Relaxed structures from a DFT study of these cases:
- an inhibitor layer of octylphosphonic acid (bound by OctPO3H2 + OH* → PC8H18O3* + H2O) on methylated amorphous SiO2 (a model of SiOCH), with 2.8 Si-CH3 and 1.4 OH per nm²
- a full inhibitor layer of octylphosphonic acid (bound by OctPO3H2 + OH* → PC8H18O3* + H2O) on methylated amorphous SiO2 (a model of SiOCH), with 2.8 Si-CH3 and 1.4 OH per nm²

They can include metastable forms and reference structures, such as a clean host or a free molecule. Learned potentials proposed many of the starting structures, and made any amorphous part.

A slab (C4H20O56Si29), relaxed in r2SCAN+rVV10 with the first 34 atoms held:
109
Lattice="12.0481 0 0 -0.1842 12.0409 0 0 0 37.5" pbc="T T F"
H 6.495 8.504 6
H 1.397 2.37 6.221
H 5.891 4.253 6.189
H 11.44 11.547 6.235
O 0.269 11.591 6.618
O 0.771 2.226 6.933
O 8.161 3.645 7.092
H 10.633 4.226 7.212
Si 6.606 3.958 7.436
Si 6.571 8.685 7.449
Si 0.771 0.764 7.654
O 7.192 10.182 7.743
H 2.94 4.14 7.884
Si 9.444 3.98 8.027
O 5.941 2.668 8.148
O 7.549 7.546 8.092
O 5.076 8.57 8.086
O 2.237 0.405 8.21
O 6.488 5.182 8.481
O 9.145 0.083 8.704
O 11.695 0.874 8.784
O 9.067 5.368 8.81
O 3.884 10.753 8.875
O 9.703 2.679 8.951
Si 7.654 6.183 8.968
Si 7.948 10.878 9.001
Si 3.326 0.06 9.347
Si 10.2 1.178 9.301
Si 4.285 9.267 9.312
O 8.806 9.659 9.647
O 2.968 8.441 9.835
O 6.863 11.426 10.101
O 5.329 9.28 10.562
O 2.308 11.819 10.685
Si 3.013 4.297 9.332
O 3.008 5.892 9.471
O 4.473 1.164 9.663
Si 5.367 2.515 9.67
O 4.383 3.745 9.99
O 1.801 3.596 10.151
O 7.306 6.465 10.516
Si 2.848 7.024 10.582
O 6.538 2.629 10.808
O 10.324 1.085 10.904
Si 9.202 9.482 11.212
O 1.408 6.795 11.295
O 11.728 3.254 11.55
O 10.681 10.029 11.474
O 4.136 7.033 11.582
Si 1.3 3.315 11.669
O 9.019 7.97 11.72
Si 7.092 11.467 11.715
Si 10.468 2.325 11.934
O 9.043 3.151 11.877
Si 4.968 8.402 11.918
Si 7.577 2.414 12.038
Si 7.674 7.093 11.952
Si 2.009 0.295 12.132
O 7.929 0.848 12.064
O 8.181 10.356 12.097
O 1.97 1.929 12.216
O 0.318 11.832 12.335
O 6.409 7.968 12.517
O 1.689 4.574 12.644
O 5.863 11.262 12.743
Si 1.159 6.121 12.758
Si 11.44 10.6 12.778
O 3.972 9.249 12.867
O 8.001 5.964 13.034
O 0.282 9.35 13.276
O 2.736 11.62 13.264
O 10.765 1.8 13.419
O 11.701 6.126 13.362
O 7.067 2.763 13.537
H 9.214 3.892 13.738
O 1.935 7.169 13.747
O 10.421 11.229 13.892
Si 3.354 10.28 13.957
Si 1.136 8.477 14.345
Si 5.963 11.248 14.41
Si 10.309 0.687 14.504
O 9.171 4.28 14.622
Si 8.501 5.772 14.575
H 7.055 9.117 14.714
H 8.275 10.381 14.722
O 8.768 1.015 14.828
O 6.219 0.731 14.924
Si 7.372 1.869 14.908
Si 11.299 6.483 14.941
O 2.258 9.507 14.881
O 4.53 10.713 14.949
O 9.709 6.81 14.955
C 7.271 10.131 15.052
H 6.232 5.456 15.433
O 0.057 7.861 15.38
C 7.099 6.048 15.727
H 6.811 7.101 15.697
H 11.428 4.174 15.786
O 11.128 0.865 15.888
H 11.939 0.371 16.011
H 0.878 5.079 16.082
C 11.835 5.141 16.077
H 7.244 10.143 16.144
C 7.234 2.771 16.497
H 6.317 3.357 16.548
H 8.086 3.414 16.695
H 7.355 5.806 16.759
H 11.517 5.357 17.099
H 7.181 2.011 17.28

A slab (C4H20O56Si29), relaxed in r2SCAN+rVV10 with the first 34 atoms held:
109
Lattice="12.0481 0 0 -0.1842 12.0409 0 0 0 37.5" pbc="T T F"
H 6.495 8.504 6
H 1.397 2.37 6.221
H 5.891 4.253 6.189
H 11.44 11.547 6.235
O 0.269 11.591 6.618
O 0.771 2.226 6.933
O 8.161 3.645 7.092
H 10.633 4.226 7.212
Si 6.606 3.958 7.436
Si 6.571 8.685 7.449
Si 0.771 0.764 7.654
O 7.192 10.182 7.743
H 2.94 4.14 7.884
Si 9.444 3.98 8.027
O 5.941 2.668 8.148
O 7.549 7.546 8.092
O 5.076 8.57 8.086
O 2.237 0.405 8.21
O 6.488 5.182 8.481
O 9.145 0.083 8.704
O 11.695 0.874 8.784
O 9.067 5.368 8.81
O 3.884 10.753 8.875
O 9.703 2.679 8.951
Si 7.654 6.183 8.968
Si 7.948 10.878 9.001
Si 3.326 0.06 9.347
Si 10.2 1.178 9.301
Si 4.285 9.267 9.312
O 8.806 9.659 9.647
O 2.968 8.441 9.835
O 6.863 11.426 10.101
O 5.329 9.28 10.562
O 2.308 11.819 10.685
Si 3.015 4.297 9.331
O 3.009 5.892 9.471
O 4.473 1.164 9.663
Si 5.368 2.515 9.67
O 4.384 3.746 9.989
O 1.802 3.595 10.151
O 7.305 6.464 10.516
Si 2.848 7.024 10.581
O 6.537 2.626 10.811
O 10.325 1.085 10.903
Si 9.201 9.48 11.212
O 1.407 6.795 11.293
O 11.727 3.258 11.547
O 10.681 10.026 11.473
O 4.134 7.033 11.583
Si 1.298 3.316 11.668
O 9.017 7.968 11.72
Si 7.093 11.467 11.715
Si 10.469 2.328 11.932
O 9.042 3.152 11.877
Si 4.967 8.402 11.918
Si 7.578 2.411 12.04
Si 7.672 7.091 11.952
Si 2.007 0.296 12.131
O 7.934 0.846 12.064
O 8.18 10.354 12.097
O 1.966 1.929 12.217
O 0.317 11.83 12.332
O 6.407 7.966 12.517
O 1.688 4.575 12.642
O 5.863 11.265 12.743
Si 1.159 6.122 12.756
Si 11.439 10.598 12.776
O 3.972 9.251 12.866
O 7.999 5.963 13.035
O 0.281 9.349 13.276
O 2.734 11.622 13.265
O 10.767 1.802 13.417
O 11.7 6.126 13.36
O 7.069 2.757 13.54
H 9.213 3.893 13.738
O 1.935 7.17 13.745
O 10.419 11.229 13.888
Si 3.353 10.282 13.956
Si 1.135 8.477 14.345
Si 5.966 11.244 14.41
Si 10.318 0.687 14.502
O 9.165 4.278 14.624
Si 8.499 5.772 14.576
H 7.067 9.111 14.673
H 8.276 10.385 14.741
O 8.781 1.019 14.839
O 6.231 0.724 14.931
Si 7.379 1.866 14.913
Si 11.3 6.482 14.939
O 2.256 9.509 14.88
O 4.529 10.715 14.948
O 9.709 6.809 14.954
C 7.268 10.117 15.045
H 6.224 5.478 15.43
O 0.058 7.859 15.38
C 7.099 6.056 15.729
H 6.826 7.113 15.706
H 11.43 4.17 15.774
O 11.153 0.861 15.878
H 11.964 0.363 15.99
H 0.879 5.074 16.076
C 11.835 5.136 16.071
H 7.219 10.098 16.136
C 7.237 2.773 16.499
H 6.332 3.379 16.536
H 8.099 3.4 16.705
H 7.352 5.803 16.759
H 11.516 5.347 17.094
H 7.158 2.018 17.285
